Relaxed structures: Ca3Bi2Sb

The amount of Ti in Ca3Bi2Sb was varied, by putting it in place of one Ca atom in cells of 36, 24 and 12 atoms. In each cell the atoms and the lattice relaxed.

Ca3Bi2Sb (P63/mcm), relaxed in SOGGA (VASP) (doubtful: the k-mesh, or the interpolation on it, may be too coarse):
{"group": "P6_3/mcm", "cell": {"a": 8.262, "c": 6.663}, "sites": [["Bi", "4d", "1/3", "2/3", 0], ["Ca", "6g", 0, 0.3255, 0.25], ["Sb", "2b", 0, 0, 0]]}

Ca3Bi2Sb (P63/mcm), relaxed in r2SCAN+D3(BJ)-ATM (our DFT code) (doubtful: the k-mesh, or the interpolation on it, may be too coarse):
{"group": "P6_3/mcm", "cell": {"a": 8.314, "c": 6.725}, "sites": [["Bi", "4d", "1/3", "2/3", 0], ["Ca", "6g", 0, 0.3255, 0.25], ["Sb", "2b", 0, 0, 0]]}

Ti substituting for Ca in Ca3Bi2Sb (P63/mcm), 5.56% Ti, relaxed in r2SCAN (our DFT code) (doubtful: the k-mesh, or the interpolation on it, may be too coarse):
36
Lattice="-8.3613 0 -6.6242 4.1784 7.2227 -6.6215 4.1784 -7.2227 -6.6215" pbc="T T T"
Sb 0.237 0 -16.65
Ca -2.837 -4.848 -14.943
Ca -2.674 0 -14.924
Ca -2.837 4.848 -14.943
Ca 1.312 -2.446 -14.83
Ca 5.748 0 -14.818
Ca 1.312 2.446 -14.83
Bi 4.165 -2.388 -13.269
Bi 4.165 2.388 -13.269
Sb 0.022 0 -13.226
Ca -1.407 -2.404 -11.584
Ca 2.757 0 -11.588
Ca -1.407 2.404 -11.584
Bi -0.123 -5.041 -9.982
Sb 0.005 0 -9.971
Bi -0.123 5.041 -9.982
Bi -4.204 -2.369 -9.915
Bi 4.178 -2.406 -9.945
Bi -4.204 2.369 -9.915
Bi 4.178 2.406 -9.945
Ca 1.351 -2.405 -8.299
Ca -2.698 0 -8.321
Ca 1.351 2.405 -8.299
Bi 4.185 -2.401 -6.642
Sb 0.005 0 -6.64
Bi 4.185 2.401 -6.642
Bi -4.311 -2.194 -6.546
Sb -8.124 0 -6.474
Bi -4.311 2.194 -6.546
Ca 2.826 -4.821 -4.964
Ca -1.389 -2.345 -4.979
Ca 2.74 0 -5.007
Ca -1.389 2.345 -4.979
Ca 2.826 4.821 -4.964
Ti -5.621 0 -4.921
Sb 0.03 0 -3.34

Ti substituting for Ca in Ca3Bi2Sb (P63/mcm), 5.56% Ti, relaxed in PBEsol (our DFT code) (doubtful: the k-mesh, or the interpolation on it, may be too coarse):
36
Lattice="-8.2671 0 -6.5478 4.132 7.1539 -6.5459 4.132 -7.1539 -6.5459" pbc="T T T"
Sb 0.243 0 -16.433
Ca -2.811 -4.802 -14.777
Ca -2.636 0 -14.763
Ca -2.811 4.802 -14.777
Ca 1.287 -2.436 -14.645
Ca 5.701 0 -14.637
Ca 1.287 2.436 -14.645
Bi 4.121 -2.363 -13.114
Sb 0.024 0 -13.076
Bi 4.121 2.363 -13.114
Ca -1.381 -2.385 -11.45
Ca 2.726 0 -11.451
Ca -1.381 2.385 -11.45
Bi -0.13 -5.002 -9.855
Sb 0.008 0 -9.852
Bi -0.13 5.002 -9.855
Bi 4.132 -2.385 -9.835
Bi -4.157 -2.343 -9.805
Bi -4.157 2.343 -9.805
Bi 4.132 2.385 -9.835
Ca 1.331 -2.393 -8.213
Ca -2.668 0 -8.231
Ca 1.331 2.393 -8.213
Bi 4.14 -2.379 -6.57
Sb 0.006 0 -6.572
Bi 4.14 2.379 -6.57
Bi -4.269 -2.164 -6.479
Bi -4.269 2.164 -6.479
Sb -8.021 0 -6.413
Ca 2.713 0 -4.96
Ca 2.807 -4.788 -4.905
Ca -1.381 -2.321 -4.922
Ti -5.564 0 -4.86
Ca -1.381 2.321 -4.922
Ca 2.807 4.788 -4.905
Sb 0.035 0 -3.307

Ti substituting for Ca in Ca3Bi2Sb (P63/mcm), 5.56% Ti, relaxed in SOGGA (VASP) (doubtful: the k-mesh, or the interpolation on it, may be too coarse):
36
Lattice="-8.252 0 -6.5255 4.1249 7.1428 -6.5242 4.1249 -7.1428 -6.5242" pbc="T T T"
Sb 0.251 0 -16.369
Ca -2.806 -4.792 -14.729
Ca -2.626 0 -14.718
Ca -2.806 4.792 -14.729
Ca 1.282 -2.442 -14.591
Ca 5.698 0 -14.582
Ca 1.282 2.442 -14.591
Bi 4.113 -2.357 -13.068
Bi 4.113 2.357 -13.068
Sb 0.028 0 -13.033
Ca -1.375 -2.386 -11.412
Ca 2.722 0 -11.41
Ca -1.375 2.386 -11.412
Bi -0.133 -4.999 -9.817
Bi 4.125 -2.381 -9.802
Bi -4.152 -2.337 -9.775
Sb 0.01 0 -9.818
Bi -4.152 2.337 -9.775
Bi 4.125 2.381 -9.802
Bi -0.133 4.999 -9.817
Ca 1.324 -2.397 -8.19
Ca -2.662 0 -8.207
Ca 1.324 2.397 -8.19
Sb 0.007 0 -6.552
Bi 4.132 -2.375 -6.549
Bi -4.264 -2.153 -6.458
Bi -4.264 2.153 -6.458
Bi 4.132 2.375 -6.549
Sb -8 0 -6.394
Ca 2.805 -4.786 -4.888
Ca -1.383 -2.318 -4.905
Ca 2.71 0 -4.949
Ca -1.383 2.318 -4.905
Ca 2.805 4.786 -4.888
Ti -5.553 0 -4.843
Sb 0.039 0 -3.298

Ti substituting for Ca in Ca3Bi2Sb (P63/mcm), 5.56% Ti, relaxed in r2SCAN+D3(BJ)-ATM (our DFT code) (doubtful: the k-mesh, or the interpolation on it, may be too coarse):
36
Lattice="-8.3126 0 -6.5924 4.1544 7.1772 -6.5901 4.1544 -7.1772 -6.5901" pbc="T T T"
Sb 0.233 0 -16.563
Ca -2.817 -4.817 -14.872
Ca -2.654 0 -14.858
Ca -2.817 4.817 -14.872
Ca 1.304 -2.436 -14.755
Ca 1.304 2.436 -14.755
Ca 5.717 0 -14.746
Bi 4.142 -2.373 -13.203
Sb 0.022 0 -13.163
Bi 4.142 2.373 -13.203
Ca -1.397 -2.391 -11.529
Ca 2.742 0 -11.531
Ca -1.397 2.391 -11.529
Bi -0.124 -5.004 -9.931
Bi -4.178 -2.355 -9.872
Bi 4.154 -2.391 -9.898
Sb 0.006 0 -9.923
Bi -4.178 2.355 -9.872
Bi 4.154 2.391 -9.898
Bi -0.124 5.004 -9.931
Ca 1.342 -2.394 -8.263
Ca -2.683 0 -8.283
Ca 1.342 2.394 -8.263
Bi 4.161 -2.386 -6.612
Sb 0.005 0 -6.61
Bi 4.161 2.386 -6.612
Bi -4.283 -2.182 -6.518
Bi -4.283 2.182 -6.518
Sb -8.079 0 -6.447
Ca -1.384 -2.332 -4.954
Ca 2.724 0 -4.985
Ca -1.384 2.332 -4.954
Ca 2.808 -4.793 -4.94
Ti -5.589 0 -4.896
Ca 2.808 4.793 -4.94
Sb 0.032 0 -3.324

Ti substituting for Ca in Ca3Bi2Sb (P63/mcm), 5.56% Ti, relaxed in HSE06 (our DFT code):
36
Lattice="-8.3857 0 -6.5779 4.1932 7.2736 -6.5784 4.1932 -7.2736 -6.5784" pbc="T T T"
Sb 0.259 0 -16.518
Ca -2.854 -4.86 -14.842
Ca -2.693 0 -14.824
Ca -2.854 4.86 -14.842
Ca 1.301 -2.468 -14.737
Ca 5.8 0 -14.7
Ca 1.301 2.468 -14.737
Bi 4.187 -2.422 -13.161
Sb 0.023 0 -13.174
Bi 4.187 2.422 -13.161
Bi -4.191 -2.405 -13.147
Bi -4.191 2.405 -13.147
Ca -1.389 -2.396 -11.509
Ca 2.725 0 -11.524
Ca -1.389 2.396 -11.509
Bi -0.136 -5.11 -9.932
Bi -4.21 -2.395 -9.872
Bi 4.186 -2.423 -9.927
Sb 0.007 0 -9.88
Bi -4.21 2.395 -9.872
Bi 4.186 2.423 -9.927
Bi -0.136 5.11 -9.932
Ca -2.71 0 -8.28
Ca 1.368 -2.399 -8.235
Ca 1.368 2.399 -8.235
Sb 0.007 0 -6.64
Bi -4.332 -2.189 -6.468
Sb -8.123 0 -6.45
Bi -4.332 2.189 -6.468
Ca 2.714 0 -4.966
Ca 2.881 -4.884 -4.928
Ca -1.372 -2.296 -4.939
Ti -5.691 0 -4.897
Ca -1.372 2.296 -4.939
Ca 2.881 4.884 -4.928
Sb 0.045 0 -3.263

Ti substituting for Ca in Ca3Bi2Sb (P63/mcm), 8.33% Ti, relaxed in r2SCAN (our DFT code) (doubtful: the k-mesh, or the interpolation on it, may be too coarse):
24
Lattice="8.2713 0 0.001 -4.1356 7.1454 -0.0005 0.0016 0 13.4142" pbc="T T T"
Sb 0.22 0 0.107
Bi 4.01 2.169 0.061
Bi -0.126 4.976 0.061
Ti 2.697 0 1.674
Ca 6.898 2.353 1.679
Ca 2.762 4.792 1.678
Sb 0.222 0 3.247
Bi 4.014 2.169 3.295
Bi -0.122 4.976 3.294
Ca 5.68 0 5.065
Ca 1.311 2.402 5.075
Ca 5.447 4.744 5.075
Sb 0.053 0 6.733
Bi 4.121 2.339 6.704
Bi -0.015 4.806 6.703
Ca 2.721 0 8.384
Ca -1.355 2.357 8.383
Ca 2.781 4.788 8.384
Sb 0.051 0 10.034
Bi 4.122 2.339 10.065
Bi -0.014 4.806 10.065
Ca 5.679 0 11.705
Ca 1.311 2.401 11.693
Ca 5.446 4.744 11.693

Ti substituting for Ca in Ca3Bi2Sb (P63/mcm), 8.33% Ti, relaxed in PBEsol (our DFT code) (doubtful: the k-mesh, or the interpolation on it, may be too coarse):
24
Lattice="8.1834 0 0.0002 -4.0917 7.0635 -0.0001 0.0003 0 13.2646" pbc="T T T"
Bi 3.966 2.138 0.049
Bi -0.126 4.926 0.048
Sb 0.226 0 0.093
Ti 2.665 0 1.657
Ca 6.827 2.325 1.659
Ca 2.735 4.738 1.658
Sb 0.226 0 3.223
Bi 3.967 2.138 3.268
Bi -0.125 4.926 3.268
Ca 5.639 0 4.998
Ca 1.286 2.388 5.008
Ca 5.378 4.675 5.008
Bi 4.071 2.302 6.625
Bi -0.02 4.761 6.625
Sb 0.061 0 6.651
Ca 2.686 0 8.29
Ca -1.341 2.326 8.29
Ca 2.751 4.737 8.29
Sb 0.061 0 9.929
Bi 4.071 2.302 9.956
Bi -0.02 4.761 9.956
Ca 5.639 0 11.583
Ca 1.286 2.388 11.573
Ca 5.378 4.675 11.573

Ti substituting for Ca in Ca3Bi2Sb (P63/mcm), 8.33% Ti, relaxed in SOGGA (VASP) (doubtful: the k-mesh, or the interpolation on it, may be too coarse):
24
Lattice="8.1691 0 0.0009 -4.0846 7.0478 -0.0005 0.0015 0 13.2246" pbc="T T T"
Bi 3.956 2.129 0.047
Bi -0.129 4.919 0.047
Sb 0.23 0 0.09
Ti 2.661 0 1.654
Ca 6.814 2.321 1.654
Ca 2.729 4.727 1.653
Sb 0.232 0 3.216
Bi 3.958 2.128 3.26
Bi -0.126 4.92 3.26
Ca 5.638 0 4.979
Ca 1.282 2.392 4.988
Ca 5.366 4.656 4.989
Sb 0.067 0 6.631
Bi 4.063 2.292 6.605
Bi -0.022 4.756 6.604
Ca 2.683 0 8.266
Ca -1.339 2.323 8.265
Ca 2.746 4.725 8.266
Sb 0.066 0 9.9
Bi 4.063 2.291 9.927
Bi -0.021 4.757 9.926
Ca 1.281 2.392 11.542
Ca 5.366 4.656 11.543
Ca 5.637 0 11.554

Ti substituting for Ca in Ca3Bi2Sb (P63/mcm), 8.33% Ti, relaxed in r2SCAN+D3(BJ)-ATM (our DFT code) (doubtful: the k-mesh, or the interpolation on it, may be too coarse):
24
Lattice="8.2208 0 0.0006 -4.1104 7.1019 -0.0003 0.001 0 13.3509" pbc="T T T"
Sb 0.216 0 0.102
Bi 3.989 2.16 0.057
Bi -0.121 4.942 0.057
Ti 2.682 0 1.667
Ca 6.857 2.341 1.67
Ca 2.747 4.761 1.67
Sb 0.217 0 3.235
Bi 3.991 2.16 3.282
Bi -0.119 4.942 3.281
Ca 5.648 0 5.037
Ca 1.3 2.393 5.046
Ca 5.41 4.709 5.046
Sb 0.055 0 6.699
Bi 4.093 2.323 6.671
Bi -0.017 4.779 6.671
Ca 2.704 0 8.344
Ca -1.348 2.342 8.344
Ca 2.762 4.759 8.344
Sb 0.054 0 9.99
Bi 4.094 2.323 10.018
Bi -0.017 4.779 10.018
Ca 1.3 2.393 11.643
Ca 5.41 4.709 11.643
Ca 5.647 0 11.653

Ti substituting for Ca in Ca3Bi2Sb (P63/mcm), 8.33% Ti, relaxed in HSE06 (our DFT code):
24
Lattice="8.2894 0 0 -4.1447 7.1676 0 0 0 13.3806" pbc="T T T"
Sb 0.23 0 0.11
Bi 4.005 2.146 0.077
Bi -0.139 5.021 0.077
Ti 2.686 0 1.672
Ca 6.914 2.354 1.673
Ca 2.769 4.814 1.673
Sb 0.23 0 3.235
Bi 4.005 2.147 3.269
Bi -0.14 5.021 3.269
Ca 5.698 0 5.068
Ca 1.309 2.411 5.08
Ca 5.454 4.757 5.08
Sb 0.058 0 6.728
Bi 4.135 2.349 6.706
Bi -0.01 4.818 6.706
Ca 2.73 0 8.363
Ca -1.347 2.36 8.363
Ca 2.798 4.808 8.363
Sb 0.057 0 9.998
Bi 4.134 2.35 10.02
Bi -0.01 4.818 10.02
Ca 1.309 2.411 11.646
Ca 5.454 4.757 11.646
Ca 5.697 0 11.658

Ti substituting for Ca in Ca3Bi2Sb (P63/mcm), 16.7% Ti, spin-polarized, relaxed in r2SCAN (our DFT code) (doubtful: the k-mesh, or the interpolation on it, may be too coarse):
{"group": "Amm2", "cell": {"a": 6.693, "b": 14.068, "c": 8.123}, "sites": [["Bi", "8f", 0.2567, 0.1513, 0.515], ["Ca", "2a", 0, 0, 0.2994], ["Ca", "4d", 0, 0.1756, 0.8494], ["Ca", "4e", 0.5, 0.165, 0.1649], ["Sb", "4c", 0.2631, 0, 0.9696], ["Ti", "2b", 0.5, 0, 0.6725]]}

Ti substituting for Ca in Ca3Bi2Sb (P63/mcm), 16.7% Ti, spin-polarized, relaxed in PBEsol (our DFT code) (doubtful: the k-mesh, or the interpolation on it, may be too coarse):
{"group": "Amm2", "cell": {"a": 6.62, "b": 13.909, "c": 8.02}, "sites": [["Bi", "8f", 0.2557, 0.1498, 0.5165], ["Ca", "2a", 0, 0, 0.2944], ["Ca", "4d", 0, 0.1779, 0.8523], ["Ca", "4e", 0.5, 0.165, 0.1643], ["Sb", "4c", 0.2623, 0, 0.9669], ["Ti", "2b", 0.5, 0, 0.6725]]}

Ti substituting for Ca in Ca3Bi2Sb (P63/mcm), 16.7% Ti, spin-polarized, relaxed in SOGGA (VASP) (doubtful: the k-mesh, or the interpolation on it, may be too coarse):
{"group": "Amm2", "cell": {"a": 6.595, "b": 13.881, "c": 8.003}, "sites": [["Bi", "8f", 0.2555, 0.149, 0.5172], ["Ca", "2a", 0, 0, 0.2926], ["Ca", "4d", 0, 0.1791, 0.8534], ["Ca", "4e", 0.5, 0.165, 0.1644], ["Sb", "4c", 0.2621, 0, 0.9654], ["Ti", "2b", 0.5, 0, 0.6721]]}

Ti substituting for Ca in Ca3Bi2Sb (P63/mcm), 16.7% Ti, spin-polarized, relaxed in r2SCAN+D3(BJ)-ATM (our DFT code) (doubtful: the k-mesh, or the interpolation on it, may be too coarse):
{"group": "Amm2", "cell": {"a": 6.66, "b": 13.982, "c": 8.073}, "sites": [["Bi", "8f", 0.2564, 0.1514, 0.5149], ["Ca", "2a", 0, 0, 0.2992], ["Ca", "4d", 0, 0.1759, 0.8497], ["Ca", "4e", 0.5, 0.165, 0.1648], ["Sb", "4c", 0.2626, 0, 0.9698], ["Ti", "2b", 0.5, 0, 0.6725]]}
